Relaxed structures from a DFT study of these cases:
- an O vacancy with added Se near the interface of amorphous SiO2 on amorphous InGaZnO4 (model 2)
- an O vacancy near the interface of amorphous SiO2 on amorphous InGaZnO4 (model 2)

They can include metastable forms and reference structures, such as a clean host or a free molecule. Learned potentials proposed many of the starting structures, and made any amorphous part.

A periodic cell (Ga20In20O149SeSi35Zn20), relaxed in HSE06:
245
Lattice="11 0 0 0 11 0 0 0 26.7144" pbc="T T T"
In 8.362 5.689 0.036
In 0.009 9.056 0.059
O 3.551 9.065 0.129
Zn 9.019 1.164 0.207
O 6.963 1.419 0.164
Zn 10.735 3.515 0.614
O 7.222 3.919 0.556
O 6.74 6.867 0.729
Zn 5.893 0.087 0.927
O 6.852 9.44 0.89
O 9.765 10.572 0.972
Ga 2.56 10.543 1.096
Zn 2.697 7.589 1.23
O 9.804 7.885 1.347
O 9.517 2.416 1.742
Zn 2.353 2.592 1.744
O 4.006 6.282 1.714
O 4.247 0.035 1.788
O 1.479 9.197 1.804
O 1.004 4.098 2.023
O 1.658 0.873 2.149
O 9.081 5.355 2.052
Zn 10.753 6.56 2.315
In 8.537 9.263 2.261
Zn 10.584 0.776 2.413
In 7.935 3.46 2.6
In 5.774 6.674 2.591
O 1.529 6.862 2.936
O 3.502 3.362 3.022
In 2.888 5.301 3.201
O 6.634 2.066 3.394
O 7.498 7.671 3.441
Ga 4.585 10.293 3.47
O 8.953 10.857 3.519
Ga 1.655 8.622 3.627
O 6.799 5.11 3.656
O 3.555 8.79 3.717
In 0.12 3.66 3.837
Ga 8.537 6.022 3.798
O 6.386 10.231 3.75
Zn 4.838 2.434 4.029
O 0.177 1.681 4.204
Zn 1.944 0.867 4.257
Ga 7.394 0.705 4.407
O 9.191 4.101 4.383
O 4.481 6.298 4.426
O 10.11 6.739 4.411
O 3.9 0.652 4.505
O 0.948 10.046 4.605
Zn 10.113 0.142 5.121
O 1.574 4.713 5.077
Zn 6.917 8.715 5.099
Ga 5.786 5.196 5.339
Ga 3.74 7.757 5.443
O 1.813 7.823 5.538
O 8.657 1.399 5.627
O 4.621 3.703 5.598
O 5.061 9.049 5.944
Ga 2.812 3.677 6.09
In 0.275 6.397 6.121
O 8.36 9.595 6.056
O 6.208 1.006 6.24
O 2.347 1.887 6.181
O 6.668 6.781 6.161
In 9.043 3.308 6.393
O 7.084 4.288 6.433
Ga 1.128 9.537 6.449
In 4.374 0.08 6.51
O 0.026 0.032 6.897
O 3.972 6.75 7.04
O 9.581 5.383 7.123
O 2.732 9.938 7.246
Zn 7.903 0.45 7.253
Ga 0.909 1.571 7.332
Zn 6.182 2.737 7.271
O 10.896 3.097 7.374
Ga 7.768 5.862 7.355
O 10.915 8.377 7.44
Zn 5.558 7.81 7.495
Ga 9.099 8.881 7.532
O 2.855 4.155 7.852
O 8.062 2.331 8.111
O 1.099 6.16 8.2
Ga 2.991 5.967 8.344
O 8.249 7.483 8.373
O 4.444 0.694 8.577
Zn 10.983 4.579 8.654
O 8.438 10.193 8.717
Zn 3.394 2.569 8.842
O 1.718 1.507 8.981
O 5.485 3.107 9.04
O 5.427 8.873 9.019
O 7.197 5.361 9.097
In 3.518 9.813 9.171
Ga 0.68 7.879 9.254
O 2.603 7.825 9.591
Ga 8.598 2.736 9.794
O 4.162 5.77 9.808
Ga 5.679 4.702 9.938
Ga 8.731 6.265 9.873
Zn 9.934 10.656 9.923
O 0.597 9.655 10.008
O 10.004 1.589 10.061
O 9.464 4.423 10.15
In 7.117 9.066 10.154
O 10.345 7.159 10.284
In 5.269 1.396 10.444
Ga 0.743 2.064 10.392
O 3.72 2.758 10.826
O 1.054 3.881 10.751
O 3.5 10.713 11.049
O 7.414 2.178 11.138
Ga 3.665 7.151 11.085
O 7.85 7.271 11.168
O 6.143 10.669 11.282
O 8.773 9.886 11.404
Ga 2.726 4.026 11.622
O 6.012 4.782 11.769
O 5.266 7.875 11.767
In 1.573 10.239 11.789
Zn 10.505 4.397 11.925
O 0.924 1.208 11.958
O 3.028 5.789 12.236
In 9.573 8.152 12.268
O 2.755 8.465 12.337
In 7.71 0.459 12.427
In 4.554 9.688 12.566
In 6.595 6.518 12.736
Zn 6.91 3.386 12.764
Zn 1.663 7.178 13.218
O 0.211 9.302 13.227
O 2.591 3.515 13.377
Se 10.617 6.173 13.437
O 6.184 1.743 13.46
O 10.288 3.07 13.61
O 7.953 7.642 13.837
In 1.142 1.999 13.861
O 8.076 4.439 13.852
O 2.035 10.963 13.94
O 5.295 10.461 14.238
O 8.428 10.862 14.162
In 3.485 5.093 14.3
O 5.255 6.299 14.443
Si 0.895 10.01 14.546
Si 5.474 0.975 14.723
Si 9.221 3.674 14.72
O 4.059 1.686 15.09
O 2.291 6.549 15.119
O 10.809 10.957 15.279
Si 8.109 7.786 15.447
O 8.483 2.483 15.542
Si 9.255 10.501 15.457
O 1.449 8.939 15.604
O 1.617 2.605 15.722
O 4.048 8.345 15.694
O 9.222 8.906 15.729
Si 5.266 7.29 15.772
O 9.985 4.495 15.932
Si 2.54 7.857 16.044
O 6.606 8.129 15.963
O 6.325 1.124 16.093
Si 3.131 2.474 16.13
O 3.874 4.019 16.197
O 8.517 6.516 16.327
Si 7.791 1.518 16.628
O 8.696 0.201 16.791
O 4.972 6.275 16.997
Si 9.444 5.464 17.11
Si 4.709 4.756 17.434
O 3.163 1.896 17.622
O 2.448 7.615 17.616
O 6.086 4.007 17.662
O 7.741 2.145 18.113
O 10.529 6.222 18.058
O 8.552 4.657 18.18
O 0.753 0.768 18.412
Si 7.383 3.639 18.562
O 3.816 4.69 18.749
Si 2.035 1.748 18.763
O 1.429 3.168 19.232
Si 2.534 7.918 19.192
O 9.908 9.755 19.26
O 2.969 9.435 19.505
Si 10.865 0.046 19.572
Si 10.816 6.529 19.638
O 1.103 7.492 19.779
O 2.919 1.068 19.939
O 3.634 7.01 19.92
O 7.118 3.733 20.136
Si 3.799 5.442 20.188
O 9.913 1.118 20.347
O 0.073 5.109 20.399
O 9.658 7.404 20.381
Si 2.567 10.615 20.539
Si 1.228 3.987 20.613
Si 9.295 8.972 20.582
O 0.97 10.551 20.662
O 5.189 5.317 20.941
O 7.706 9.049 20.948
O 2.589 4.774 21.009
Si 6.422 4.415 21.417
Si 9.409 0.568 21.794
O 0.962 2.876 21.761
O 9.826 9.954 21.823
O 7.793 0.523 21.92
O 3.216 10.517 21.982
O 7.414 5.382 22.205
Si 7.264 9.996 22.219
O 5.822 3.221 22.307
O 5.671 9.882 22.308
O 10.065 1.494 22.937
Si 4.422 10.595 23.023
Si 0.476 2.264 23.166
O 8.818 7.367 23.34
O 9.665 4.978 23.387
O 4.883 1.072 23.46
Si 8.287 5.835 23.48
Si 5.287 2.606 23.668
O 7.857 9.686 23.705
O 1.401 1.226 24.022
O 3.936 3.346 24.218
O 0.498 3.475 24.22
O 0.969 5.998 24.299
O 3.906 9.858 24.348
Si 8.889 8.618 24.366
Si 10.805 4.888 24.496
O 6.442 2.811 24.792
O 3.253 7.317 24.824
O 10.319 9.124 24.836
O 7.56 5.579 24.868
Si 2.075 6.371 25.413
Si 4.03 8.634 25.372
O 5.612 8.305 25.464
Si 1.211 1.28 25.646
Si 3.457 3.521 25.744
O 8.192 8.111 25.774
O 10.235 4.903 26.034
O 2.765 4.96 25.951
O 10.793 1.84 26.177
O 2.37 2.372 26.269
O 1.547 10.825 26.257
Si 6.346 2.875 26.407
Si 6.781 8.21 26.54
O 1.327 7.159 26.604
O 4.745 3.163 26.703

A periodic cell (Ga20In20O150Si35Zn20), relaxed in r2SCAN:
245
Lattice="11 0 0 0 11 0 0 0 26.7144" pbc="T T T"
O 1.317 7.027 0.03
In 8.361 5.748 0.062
In 0.021 9.078 0.067
O 6.996 1.409 0.175
O 3.53 9.093 0.173
Zn 9 1.126 0.254
O 7.247 3.927 0.54
Zn 10.677 3.451 0.584
O 6.726 6.914 0.721
O 6.862 9.488 0.926
O 9.773 10.547 1.014
Zn 5.947 0.162 1.118
Ga 2.548 10.554 1.143
O 9.816 7.79 1.247
Zn 2.745 7.63 1.306
Zn 2.313 2.596 1.702
O 4.014 6.272 1.697
O 4.233 0.061 1.835
O 9.519 2.389 1.788
Zn 10.982 6.34 1.795
O 1.454 9.185 1.827
O 0.958 4.152 1.936
O 9.145 5.339 2.042
O 1.611 0.886 2.155
In 8.586 9.197 2.27
Zn 10.552 0.74 2.488
In 7.927 3.475 2.62
In 5.787 6.69 2.594
O 3.491 3.349 2.946
O 1.47 6.801 2.949
In 2.909 5.295 3.222
O 6.606 2.021 3.334
O 7.528 7.682 3.422
Ga 4.549 10.259 3.507
O 6.837 5.117 3.624
O 8.937 10.819 3.553
Ga 1.567 8.557 3.658
O 3.506 8.757 3.694
In 0.113 3.632 3.772
Ga 8.643 6.062 3.771
O 6.359 10.224 3.754
Zn 4.808 2.408 3.968
Zn 1.903 0.827 4.288
O 0.164 1.666 4.257
Ga 7.354 0.703 4.436
O 9.222 4.134 4.396
O 4.501 6.296 4.402
O 3.847 0.651 4.5
O 10.032 6.923 4.557
O 0.891 10.019 4.626
O 1.594 4.636 5.045
Zn 6.955 8.718 5.098
Zn 10.063 0.092 5.175
Ga 5.799 5.173 5.305
Ga 3.745 7.755 5.439
O 4.6 3.673 5.528
O 1.818 7.808 5.532
O 8.637 1.401 5.635
O 5.053 9.058 5.931
Ga 2.811 3.599 6.098
In 0.287 6.332 6.053
O 6.715 6.793 6.08
O 8.331 9.631 6.149
O 6.182 0.995 6.224
O 2.343 1.806 6.291
In 9.07 3.281 6.434
O 7.073 4.261 6.398
In 4.313 0.099 6.514
Ga 1.087 9.495 6.481
O 10.985 0.002 6.936
O 4.072 6.692 6.987
O 9.579 5.31 7.109
Zn 7.864 0.405 7.3
Zn 6.18 2.726 7.256
Ga 7.792 5.867 7.286
O 2.703 9.895 7.252
Ga 0.868 1.521 7.439
Zn 5.642 7.79 7.449
O 10.893 3.074 7.532
O 10.895 8.384 7.546
Ga 9.06 8.87 7.632
O 2.908 4.064 7.863
O 1.248 6.133 7.95
O 8.04 2.259 8.143
Ga 3.067 5.898 8.259
O 8.243 7.418 8.386
O 4.418 0.629 8.59
Zn 0.009 4.681 8.662
O 8.314 10.124 8.842
Zn 3.311 2.447 8.856
O 5.428 3.074 8.998
O 7.122 5.319 8.991
O 5.403 8.739 9.024
O 1.644 1.348 9.108
Ga 0.625 7.641 9.215
In 3.545 9.711 9.156
O 2.498 7.814 9.618
O 4.149 5.785 9.78
Ga 8.66 6.023 9.845
O 10.51 6.289 9.822
Ga 8.544 2.579 9.868
Ga 5.639 4.67 9.884
O 9.944 1.412 10.147
Zn 9.682 10.523 10.18
In 6.961 8.917 10.337
In 5.293 1.381 10.401
Ga 0.655 1.947 10.521
O 9.134 4.227 10.473
O 0.034 9.076 10.481
O 3.667 2.643 10.82
O 0.979 3.76 10.841
O 3.328 10.544 11.032
O 7.283 2.016 11.143
Ga 3.668 7.087 11.12
O 8.021 7.139 11.176
O 5.929 10.604 11.325
Ga 2.684 3.894 11.637
O 5.958 4.763 11.701
O 8.531 9.759 11.652
O 5.332 7.859 11.816
In 1.478 10.005 11.757
Zn 10.482 4.678 11.874
O 0.854 1.03 12.101
O 2.969 5.664 12.207
In 9.662 8.077 12.308
O 2.739 8.241 12.355
In 7.417 0.331 12.604
Zn 6.99 3.398 12.602
In 6.737 6.413 12.748
O 10.779 6.383 12.671
In 4.357 9.679 12.725
Zn 1.449 7.032 13.195
O 2.596 3.402 13.417
O 0.316 9.043 13.409
O 6.141 1.963 13.559
O 10.349 3.49 13.629
O 8.067 4.735 13.573
O 2.446 10.505 13.815
O 8.933 0.699 13.874
In 0.94 2.098 13.864
O 8.185 7.568 13.856
O 5.655 10.559 14.123
In 3.476 5.079 14.228
O 5.284 6.236 14.373
Si 1.162 9.885 14.544
Si 9.177 4.098 14.598
Si 5.592 1.057 14.786
O 0.162 0.093 15.02
O 2.173 6.512 15.076
Si 9.517 10.981 15.162
O 4.114 1.507 15.264
Si 8.171 8.103 15.381
O 8.997 9.476 15.357
O 8.334 3.022 15.474
O 4.037 8.241 15.608
O 1.613 2.493 15.721
Si 5.307 7.237 15.682
O 9.853 5.043 15.758
O 6.596 8.169 15.785
O 1.473 8.953 15.821
O 6.578 1.172 16.08
Si 3.133 2.432 16.136
O 3.877 3.992 16.139
Si 2.537 7.77 16.059
O 9.167 0.757 16.528
Si 7.985 1.851 16.52
O 8.832 7.234 16.553
O 5.114 6.214 16.927
Si 9.395 5.833 17.1
Si 4.661 4.744 17.412
O 2.582 7.484 17.635
O 3.152 1.988 17.675
O 5.926 3.885 17.847
O 8.25 5.048 17.93
O 7.973 2.404 18.035
O 10.562 6.17 18.171
O 0.748 0.789 18.407
Si 7.398 3.819 18.528
O 3.656 4.839 18.648
Si 2.012 1.783 18.791
Si 2.592 7.912 19.196
O 1.385 3.192 19.271
O 9.871 9.779 19.262
O 3.003 9.454 19.444
Si 10.861 0.054 19.565
Si 10.865 6.553 19.724
O 1.141 7.535 19.776
O 2.895 1.085 19.961
O 3.66 7.042 20.024
O 7.355 3.847 20.136
Si 3.809 5.449 20.151
O 9.938 1.142 20.359
O 9.701 7.433 20.448
O 0.133 5.158 20.525
Si 2.572 10.604 20.514
Si 9.3 8.995 20.612
O 0.974 10.505 20.623
Si 1.261 3.997 20.67
O 5.261 5.232 20.75
O 2.663 4.736 21.03
O 7.71 9.053 20.975
Si 6.501 4.438 21.381
Si 9.399 0.599 21.798
O 0.994 2.873 21.802
O 9.835 9.989 21.84
O 7.776 0.544 21.894
O 3.22 10.481 21.96
O 7.382 5.465 22.229
Si 7.256 10.016 22.234
O 5.888 3.241 22.275
O 5.668 9.855 22.342
O 10.037 1.529 22.95
Si 4.408 10.591 23.024
Si 0.465 2.267 23.194
O 4.892 1.083 23.399
O 9.661 5.014 23.403
O 8.826 7.417 23.353
Si 8.285 5.887 23.5
Si 5.33 2.61 23.633
O 7.877 9.751 23.717
O 1.383 1.205 24.029
O 3.971 3.339 24.201
O 0.485 3.48 24.249
O 0.973 6.007 24.36
Si 8.897 8.67 24.38
O 3.859 9.885 24.36
Si 10.798 4.9 24.518
O 6.479 2.792 24.773
O 10.344 9.158 24.835
O 7.557 5.627 24.888
O 3.214 7.34 24.919
Si 4.007 8.676 25.41
Si 2.084 6.327 25.493
O 5.595 8.371 25.478
Si 1.201 1.245 25.655
Si 3.485 3.475 25.735
O 8.177 8.184 25.777
O 2.795 4.913 25.962
O 10.229 4.907 26.06
O 10.77 1.796 26.177
O 2.376 2.335 26.255
O 1.537 10.793 26.276
Si 6.383 2.864 26.396
Si 6.77 8.279 26.555
O 4.773 3.114 26.689
